Relaxed crystal structures

AgCo2Se4 (Fd-3m), relaxed in r2SCAN+rVV10:
{"group": "Fd-3m", "origin": 2, "cell": {"a": 10.181}, "sites": [["Ag", "8a", 0.125, 0.125, 0.125], ["Co", "16d", 0.5, 0.5, 0.5], ["Se", "32e", 0.2675, 0.2675, 0.2675]]}

AgRh2Te4 (C2/m), relaxed in r2SCAN+rVV10:
{"group": "I2/m", "cell": {"a": 7.007, "b": 4.109, "c": 11.702, "beta": 89.15}, "sites": [["Ag", "2a", 0, 0, 0], ["Rh", "4i", 0.9955, 0, 0.2469], ["Te", "4i", 0.3222, 0, 0.361], ["Te", "4i", 0.3443, 0, 0.8582]]}

CuRh2Te4 (Fd-3m), relaxed in r2SCAN+rVV10:
{"group": "Fd-3m", "origin": 2, "cell": {"a": 10.972}, "sites": [["Cu", "8a", 0.125, 0.125, 0.125], ["Rh", "16d", 0.5, 0.5, 0.5], ["Te", "32e", 0.2593, 0.2593, 0.2593]]}

AuRh2S4 (P2/m), relaxed in r2SCAN+rVV10:
{"group": "P2/m", "cell": {"a": 6.12, "b": 3.43, "c": 7.213, "beta": 106.28}, "sites": [["Au", "1a", 0, 0, 0], ["Rh", "1f", 0, 0.5, 0.5], ["Rh", "1g", 0.5, 0, 0.5], ["S", "2m", 0.1152, 0, 0.3273], ["S", "2n", 0.6117, 0.5, 0.3155]]}

AuRh2S4 (P-3m1), relaxed in r2SCAN+rVV10:
{"group": "P-3m1", "cell": {"a": 3.484, "c": 12.272}, "sites": [["Au", "1a", 0, 0, 0], ["S", "2c", 0, 0, 0.1864], ["Rh", "2d", "1/3", "2/3", 0.287], ["S", "2d", "2/3", "1/3", 0.387]]}

Co2AuSe4 (Fd-3m), relaxed in r2SCAN+rVV10:
{"group": "Fd-3m", "origin": 2, "cell": {"a": 10.144}, "sites": [["Au", "8a", 0.125, 0.125, 0.125], ["Co", "16d", 0.5, 0.5, 0.5], ["Se", "32e", 0.267, 0.267, 0.267]]}

AgRh2Se4 (Fd-3m), relaxed in r2SCAN+rVV10:
{"group": "Fd-3m", "origin": 2, "cell": {"a": 10.529}, "sites": [["Ag", "8a", 0.125, 0.125, 0.125], ["Rh", "16d", 0.5, 0.5, 0.5], ["Se", "32e", 0.265, 0.265, 0.265]]}

CuRh2Te4 (C2/m), relaxed in r2SCAN+rVV10:
{"group": "I2/m", "cell": {"a": 7.009, "b": 4.069, "c": 10.815, "beta": 89.82}, "sites": [["Cu", "2a", 0, 0, 0], ["Rh", "4i", 0.996, 0, 0.2476], ["Te", "4i", 0.3256, 0, 0.3714], ["Te", "4i", 0.3412, 0, 0.8685]]}

CuRh2Te4 (C2/m), relaxed in PBEsol:
{"group": "I2/m", "cell": {"a": 7.001, "b": 4.066, "c": 10.603, "beta": 89.88}, "sites": [["Cu", "2a", 0, 0, 0], ["Rh", "4i", 0.9962, 0, 0.2483], ["Te", "4i", 0.326, 0, 0.3714], ["Te", "4i", 0.3417, 0, 0.8696]]}

AgCo2Se4 (C2/m), relaxed in r2SCAN+rVV10:
{"group": "I2/m", "cell": {"a": 10.992, "b": 3.526, "c": 12.807, "beta": 99.74}, "sites": [["Ag", "4i", 0.5318, 0, 0.4049], ["Co", "4i", 0.3296, 0, 0.1555], ["Co", "4i", 0.8289, 0, 0.3665], ["Se", "4i", 0.1354, 0, 0.2142], ["Se", "4i", 0.8177, 0, 0.1816], ["Se", "4i", 0.5275, 0, 0.1], ["Se", "4i", 0.7611, 0, 0.536]]}

AgRh2Te4 (C2/m), relaxed in r2SCAN+rVV10:
{"group": "I2/m", "cell": {"a": 11.981, "b": 3.954, "c": 14.17, "beta": 100.41}, "sites": [["Ag", "4i", 0.5321, 0, 0.413], ["Rh", "4i", 0.3298, 0, 0.1562], ["Rh", "4i", 0.827, 0, 0.3669], ["Te", "4i", 0.1303, 0, 0.2115], ["Te", "4i", 0.824, 0, 0.18], ["Te", "4i", 0.5289, 0, 0.1019], ["Te", "4i", 0.7565, 0, 0.5363]]}

AuRh2Te4 (P-1), relaxed in r2SCAN+rVV10:
{"group": "P-1", "cell": {"a": 8.723, "b": 3.988, "c": 10.211, "alpha": 79.73, "beta": 101.29, "gamma": 107.69}, "sites": [["Au", "2i", 0.0105, 0.7877, 0.902], ["Rh", "2i", 0.1952, 0.3465, 0.4625], ["Rh", "2i", 0.4913, 0.1542, 0.1728], ["Te", "2i", -0.0009, 0.2255, 0.6445], ["Te", "2i", 0.3002, 0.502, 0.2256], ["Te", "2i", 0.3387, 0.1755, 0.9206], ["Te", "2i", 0.3674, 0.9034, 0.5747]]}

AgRh2Se4 (C2/m), relaxed in r2SCAN+rVV10:
{"group": "I2/m", "cell": {"a": 11.252, "b": 3.685, "c": 13.224, "beta": 100.68}, "sites": [["Ag", "4i", 0.5318, 0, 0.4067], ["Rh", "4i", 0.3302, 0, 0.1557], ["Rh", "4i", 0.8269, 0, 0.3683], ["Se", "4i", 0.131, 0, 0.2093], ["Se", "4i", 0.8247, 0, 0.181], ["Se", "4i", 0.5282, 0, 0.0964], ["Se", "4i", 0.7571, 0, 0.5364]]}
